Relaxed point defects in CuLi3Ga4S8 (P-4)

Each is one defect in a periodic cell, named by the atoms that it adds and removes. Nearby atoms may have rearranged, and its site needn't be the most stable one. Unless it was free, the lattice is the bulk crystal's, which may come from another functional.

One Cu vacancy (Cu7Ga32Li24S64, charge -1), relaxed in r2SCAN:
127
Lattice="0 10.9525 -10.4095 10.9525 0 -10.4095 -10.9525 0 -10.4095" pbc="T T T"
S 1.388 9.694 -27.35
S 1.278 6.854 -24.72
S -1.267 9.585 -24.723
S 4.21 9.576 -24.717
Ga -0.036 2.731 -23.361
Li -2.742 5.477 -23.389
Li 2.737 5.472 -23.398
Ga -5.482 8.215 -23.407
Ga 0 8.217 -23.413
Ga 5.48 8.22 -23.393
Li -8.247 10.94 -23.35
Li 2.739 10.949 -23.402
S 1.346 4.049 -22.083
S -1.327 6.914 -22.078
S 4.138 6.905 -22.083
S -4.141 9.519 -22.083
S 1.332 9.517 -22.079
S 6.804 9.511 -22.071
Ga 2.734 2.741 -20.784
Cu -5.474 5.477 -20.817
Cu 0.006 5.471 -20.828
Ga -2.74 8.215 -20.821
Ga 2.74 8.212 -20.817
Ga 8.219 8.214 -20.786
Cu -5.481 10.95 -20.826
S 1.463 1.344 -19.582
S -1.438 4.145 -19.566
S 4.06 4.168 -19.553
S -4.042 6.815 -19.554
S 1.437 6.813 -19.553
S 6.897 6.785 -19.554
S -6.903 9.607 -19.555
S -1.433 9.62 -19.557
S 4.038 9.625 -19.558
S 9.492 9.609 -19.582
Li 0.013 2.707 -18.277
Ga 8.218 10.914 -18.277
Ga -2.73 5.47 -18.247
Ga 2.74 5.471 -18.23
Li -5.478 8.217 -18.236
Li -0.001 8.213 -18.231
Li 5.474 8.208 -18.241
S -1.387 1.259 -16.941
S 4.125 1.269 -16.924
S -4.103 4.209 -16.926
S 1.362 4.197 -16.934
S 6.855 4.202 -16.913
S -6.849 6.743 -16.927
S -1.377 6.744 -16.921
S 4.099 6.749 -16.914
S 9.592 6.755 -16.935
S -4.097 9.675 -16.916
S 1.369 9.683 -16.914
S 6.829 9.683 -16.924
Ga 0 0.001 -15.65
Li -8.223 2.737 -15.597
Li -2.737 2.728 -15.626
Li 2.741 2.731 -15.627
Li 8.224 2.737 -15.591
Ga -5.476 5.477 -15.617
Ga 0.005 5.474 -15.616
Ga 5.478 5.477 -15.613
Ga 10.949 5.479 -15.616
Li -8.214 8.224 -15.627
Li -2.727 8.214 -15.597
Li 2.732 8.214 -15.591
Li 8.215 8.22 -15.627
Ga 5.474 10.949 -15.614
S -4.208 1.377 -14.306
S 1.269 1.367 -14.313
S 6.758 1.356 -14.29
S -6.741 4.106 -14.304
S -1.276 4.1 -14.312
S 4.206 4.1 -14.31
S 9.687 4.124 -14.301
S -4.21 6.847 -14.303
S 1.267 6.829 -14.3
S 6.75 6.852 -14.309
S -1.259 9.567 -14.289
S 4.197 9.596 -14.292
Li -2.737 0.001 -12.992
Ga -5.482 2.731 -12.983
Ga 0 2.735 -13.004
Ga 5.483 2.736 -12.998
Li -2.735 5.478 -12.988
Li 2.744 5.472 -12.98
Ga 0.036 8.22 -12.951
Li 8.25 0.007 -12.941
S -6.806 1.442 -11.661
S -1.332 1.434 -11.669
S 4.14 1.433 -11.674
S -4.14 4.046 -11.674
S 1.326 4.037 -11.669
S 6.787 4.053 -11.673
S -1.347 6.903 -11.673
S 4.166 6.898 -11.672
S 9.618 1.453 -11.642
S 1.334 9.498 -11.643
Cu 0.001 0.001 -10.417
Cu 5.482 0.005 -10.416
Ga -2.739 2.742 -10.408
Ga 2.741 2.74 -10.412
Ga 8.219 2.73 -10.445
Cu -5.475 5.477 -10.425
Cu -0.003 5.483 -10.418
Ga 2.736 8.224 -10.445
S 1.442 6.808 -9.157
S -4.035 1.328 -9.149
S 1.437 1.333 -9.148
S 6.907 1.346 -9.146
S -1.434 4.14 -9.144
S 4.046 4.138 -9.144
Ga -8.217 0.038 -7.867
Li -0.01 8.247 -7.869
Ga -2.735 -0.001 -7.816
Ga 2.736 -0.001 -7.816
Li -5.471 2.743 -7.831
Li 0.004 2.738 -7.821
Li 5.481 2.735 -7.827
Ga -2.738 5.479 -7.82
Ga 2.73 5.481 -7.839
S -1.368 1.269 -6.506
S 4.098 1.277 -6.508
S 1.378 4.209 -6.511
Ga -5.472 0.004 -5.204
Ga 0.001 0.001 -5.171
S 1.261 1.385 -3.878
